Relaxed structures: Al0.4375Ga0.5625P0.6875Sb0.3125/GaAs0.9375P0.0625 on GaAs(110)

Each layer is strained to the substrate's lattice, and an alloy is one quasirandom cell.

Bulk Al0.4375Ga0.5625P0.6875Sb0.3125, strained in its (110) plane (7 Al, 9 Ga, 11 P and 5 Sb atoms), relaxed in r2SCAN+rVV10:
32
Lattice="7.9917 0 0 0 11.302 0 0 0 8.0148" pbc="T T T"
P 6.013 4.355 1.022
Al 0.007 5.704 1.012
Ga 3.981 5.68 1.032
P 1.986 9.768 1.023
P 6.029 9.762 1.027
Ga 4.023 11.017 1.01
P 1.973 4.377 1.058
Al 7.985 11.141 1.128
Ga 1.877 2.84 2.845
P 7.986 1.412 2.935
Ga 5.994 8.338 2.872
Sb 4.007 1.401 2.954
Al 6.132 2.956 2.995
P 0 7.063 2.966
P 4.002 7.068 2.968
Ga 2 8.405 2.993
Ga 0.127 0.01 4.859
Sb 1.983 4.318 4.986
P 6.024 4.37 4.973
Ga 4.109 5.792 4.98
Al 7.873 5.842 5.007
P 1.948 9.769 4.978
Sb 6.003 9.8 4.994
Ga 3.82 11.175 5
Sb 7.98 1.398 7.046
Al 6.002 3.09 7
P 3.994 7.062 7.05
Ga 1.976 8.438 7.019
Sb 4.012 1.392 7.063
P 0.005 7.058 7.06
Al 2 2.985 7.214
Al 6.013 8.348 7.169

A superlattice of the two layers (14 Al, 30 As, 50 Ga, 24 P and 10 Sb atoms), relaxed in r2SCAN:
128
Lattice="7.9917 0 0 0 11.302 0 0 0 31.9509" pbc="T T T"
P 1.971 4.266 0.927
P 6.019 9.852 0.907
Ga 4.004 11.118 0.892
Al 0.002 5.622 1.022
P 1.975 9.851 1.039
Al 7.984 11.24 1.034
P 6.019 4.263 1.06
Ga 3.989 5.579 1.071
Ga 5.992 8.357 2.739
Ga 1.872 2.84 2.792
Sb 4.007 1.413 2.912
P 7.986 1.415 2.912
P 4.003 7.063 2.932
P 7.991 7.064 2.917
Al 6.138 2.942 3.037
Ga 2.001 8.42 2.96
Ga 0.129 11.289 4.808
Sb 1.981 4.344 4.92
Sb 6.005 9.775 4.909
Ga 3.826 11.159 4.941
P 6.024 4.392 4.968
Ga 4.113 5.815 4.958
Al 7.87 5.867 4.974
P 1.952 9.759 4.952
Sb 4.014 1.392 7.006
Sb 7.981 1.398 6.987
Al 6.004 3.09 6.966
P 0.007 7.068 7.029
P 3.995 7.072 7.022
Ga 1.979 8.443 6.989
Al 2.001 2.988 7.143
Al 6.013 8.357 7.116
P 1.975 4.369 9.016
P 6.015 4.356 8.988
Al 0.009 5.701 8.983
Ga 3.983 5.679 9.001
P 1.988 9.783 8.99
P 6.028 9.775 8.993
Ga 4.024 11.035 8.99
Al 7.986 11.151 9.089
Ga 1.879 2.843 10.818
Ga 5.996 8.344 10.841
P 7.987 1.415 10.9
Al 6.135 2.956 10.946
P 0.004 7.07 10.931
P 4.002 7.075 10.926
Ga 2.002 8.411 10.944
Sb 4.01 1.4 10.959
Ga 0.134 0.005 12.82
P 6.027 4.387 12.892
Ga 4.108 5.794 12.929
P 1.951 9.772 12.919
Sb 1.975 4.331 12.959
Al 7.871 5.859 12.975
Sb 6.015 9.795 12.98
Ga 3.828 11.162 13.015
Al 6.001 3.072 14.871
Ga 1.983 8.44 14.938
Sb 7.984 1.406 14.995
P -0.001 7.076 15.034
P 3.991 7.078 14.976
Sb 4.017 1.405 15.07
Al 2.003 2.98 15.177
Al 5.999 8.354 15.167
As 5.989 4.32 16.98
Ga 7.988 5.735 17.01
Ga 3.997 5.754 16.982
As 2.002 9.809 17.01
As 5.989 9.797 17.146
Ga 7.98 11.2 17.11
As 2.001 4.35 17.155
Ga 4.008 11.209 17.165
As 7.981 1.395 19.044
Ga 5.992 2.837 18.978
As 4.004 1.399 19.083
Ga 1.997 2.813 19.075
As 4.01 7.078 19.055
As 7.978 7.075 19.067
Ga 1.997 8.454 19.05
Ga 5.995 8.495 19.186
As 5.994 4.217 21.014
Ga 0.001 5.628 21.034
Ga 3.993 5.628 21.027
As 1.997 9.904 21.027
As 1.996 4.217 21.067
P 5.993 9.906 21.085
Ga 4.042 11.277 21.071
Ga 7.944 11.28 21.054
As 4.002 1.402 23.048
As 7.984 1.401 23.046
Ga 5.993 2.822 23.036
As 4.003 7.068 23.013
As 7.983 7.069 23.014
Ga 1.996 8.473 23.019
Ga 5.994 8.506 23.003
Ga 1.997 2.807 23.054
As 1.996 4.244 25.036
As 5.994 4.244 25.034
Ga 4.001 5.666 25.031
Ga 7.986 5.666 25.026
As 1.997 9.875 25.033
As 5.994 9.878 25.033
Ga 3.998 11.286 25.028
Ga 7.989 11.29 25.039
As 4.002 1.403 27.004
As 7.984 1.4 27.033
Ga 1.998 2.811 27.025
Ga 5.993 2.825 27.037
As 4.004 7.073 27.041
As 7.983 7.07 27.031
Ga 1.997 8.472 27.045
Ga 5.995 8.506 27.061
As 2.002 4.23 29.006
Ga 0.001 5.638 29.013
Ga 3.995 5.654 29.037
As 2.002 9.892 29.042
P 5.991 9.891 28.99
Ga 4.045 11.276 28.977
Ga 7.944 11.268 29.019
As 5.989 4.226 29.054
Ga 6.002 8.509 30.924
As 4.004 1.384 30.967
As 7.986 1.393 31.019
Ga 1.999 2.818 30.998
As 4.004 7.066 31.039
As 7.98 7.066 30.992
Ga 1.987 8.474 31.049
Ga 5.994 2.834 31.086
